Relaxed structures: In0.625Al0.375P/In0.4375Al0.4375Ga0.125As0.5P0.5 on InP(110)

Each layer is strained to the substrate's lattice, and an alloy is one quasirandom cell.

Bulk In0.4375Al0.4375Ga0.125As0.5P0.5, strained in its (110) plane (7 Al, 8 As, 2 Ga, 7 In and 8 P atoms), relaxed in r2SCAN+rVV10:
32
Lattice="8.3226 0 0 0 11.77 0 0 0 8.0022" pbc="T T T"
As 2.067 4.406 0.981
In 4.205 5.91 1.043
In 8.281 5.958 0.986
As 6.16 10.207 0.983
In 0.011 11.74 1.034
Al 4.142 11.697 0.98
As 6.262 4.277 1.09
P 2.168 10.317 1.088
As 4.259 1.374 3.027
Al 2.099 8.95 3.045
P 8.228 1.452 3.134
In 2.05 2.9 3.1
Al 6.284 2.852 3.066
As 0.016 7.538 3.097
As 4.146 7.512 3.128
Al 6.228 8.887 3.092
As 6.239 4.501 4.91
P 2.067 10.439 4.908
P 2.071 4.611 5.017
Al 4.13 5.887 4.973
Ga 0.016 5.956 5.015
P 6.254 10.337 5.007
Al 4.181 11.663 5.018
Al 8.298 11.711 4.977
P 0.015 1.344 6.881
In 2.095 2.85 6.897
In 6.224 2.797 6.937
As 4.261 7.394 6.893
P 8.229 7.425 6.899
Ga 6.279 8.838 6.897
P 4.143 1.256 6.976
In 2.056 8.875 6.955

A superlattice of the two layers (26 Al, 16 As, 4 Ga, 34 In and 48 P atoms), relaxed in r2SCAN:
128
Lattice="8.3226 0 0 0 11.77 0 0 0 31.9103" pbc="T T T"
P 6.255 10.176 0.879
In 8.312 11.718 0.95
P 6.137 4.425 0.973
P 2.185 4.467 0.966
Al 4.181 5.817 1.02
In 8.303 5.849 0.964
P 2.075 10.25 1.003
In 4.178 11.7 0.97
P 8.32 1.484 2.985
In 2.118 2.951 3.028
P 4.167 7.159 2.995
In 2.121 8.716 3.033
In 6.209 8.721 2.987
P 4.17 1.362 3.111
In 6.212 2.95 3.053
P 0.001 7.277 3.078
P 2.084 4.622 4.988
P 6.245 4.627 5.003
Al 0.003 5.924 5.014
Al 4.164 5.908 5.022
In 0.005 11.663 4.988
Al 4.166 11.674 5.011
P 2.2 10.257 5.085
P 6.131 10.255 5.051
P 4.165 1.389 6.867
In 2.119 2.948 6.919
In 6.21 2.949 6.931
P 0.004 7.47 6.855
Al 2.114 8.757 6.945
Al 6.215 8.756 6.922
P 0.003 1.507 6.951
P 4.164 7.362 6.96
P 2.2 4.504 8.926
P 6.128 4.503 8.941
In 0.002 5.889 8.906
Al 4.165 5.89 8.897
P 2.081 10.15 8.878
P 6.247 10.152 8.854
In 0.002 11.676 8.924
In 4.164 11.667 8.949
P 0.002 1.489 10.935
P 4.165 7.166 10.911
In 2.118 2.967 10.971
In 6.209 2.969 10.992
In 2.116 8.71 10.987
In 6.21 8.715 10.967
P 4.164 1.368 11.076
P 0 7.268 11.052
Al 4.161 5.906 12.93
In 0.004 11.674 12.937
P 2.089 4.608 12.955
P 6.237 4.606 12.988
Al 0.005 5.918 12.991
P 2.191 10.284 13.013
P 6.136 10.288 12.992
Al 4.161 11.683 12.982
In 2.121 2.885 14.85
P 0.007 7.531 14.79
P 4.163 7.468 14.766
Al 6.214 8.799 14.848
P 4.155 1.291 14.92
P 0.007 1.464 14.923
In 6.204 2.878 14.887
Al 2.118 8.834 14.903
As 2.082 4.466 16.911
In 4.187 6.008 16.887
In 8.302 6.022 16.875
P 2.174 10.23 16.891
As 6.147 10.198 16.907
Al 4.129 11.678 16.883
As 6.247 4.379 17.013
In 0.022 11.708 16.954
As 4.249 1.383 18.912
Al 6.275 2.879 18.948
Al 2.099 8.969 18.93
P 8.225 1.464 19.031
In 2.049 2.92 19.004
As 4.145 7.539 19.028
As 0.013 7.565 19.01
Al 6.226 8.911 19.021
As 6.233 4.509 20.808
P 2.064 10.468 20.787
P 2.067 4.625 20.926
Al 4.125 5.901 20.869
Ga 0.011 5.969 20.914
P 6.252 10.366 20.922
Al 4.178 11.69 20.913
Al 8.295 11.742 20.886
P 0.013 1.367 22.792
In 6.22 2.818 22.838
In 2.094 2.874 22.812
As 4.257 7.407 22.796
P 8.225 7.443 22.796
In 2.053 8.894 22.835
Ga 6.274 8.858 22.803
P 4.139 1.279 22.869
As 2.065 4.431 24.9
In 8.277 5.983 24.892
As 6.154 10.224 24.89
Al 4.139 11.714 24.864
In 0.008 11.752 24.937
As 6.258 4.303 24.99
In 4.201 5.941 24.973
P 2.168 10.334 24.975
As 4.258 1.386 26.901
Al 2.098 8.986 26.943
P 8.225 1.463 27.036
In 2.05 2.913 27.013
Al 6.28 2.866 26.957
As 0.014 7.576 26.995
Al 6.225 8.918 27.006
As 4.142 7.545 27.068
As 6.238 4.539 28.773
P 2.067 10.456 28.819
P 2.064 4.644 28.914
Al 4.129 5.917 28.918
Ga 0.009 5.976 28.893
P 6.247 10.344 28.937
Al 4.181 11.692 28.896
Al 8.293 11.746 28.897
P 0.008 1.424 30.781
P 4.15 1.384 30.768
In 2.096 2.941 30.835
In 6.223 2.901 30.834
P 8.224 7.384 30.81
In 2.057 8.811 30.813
Ga 6.273 8.815 30.826
As 4.26 7.311 30.94
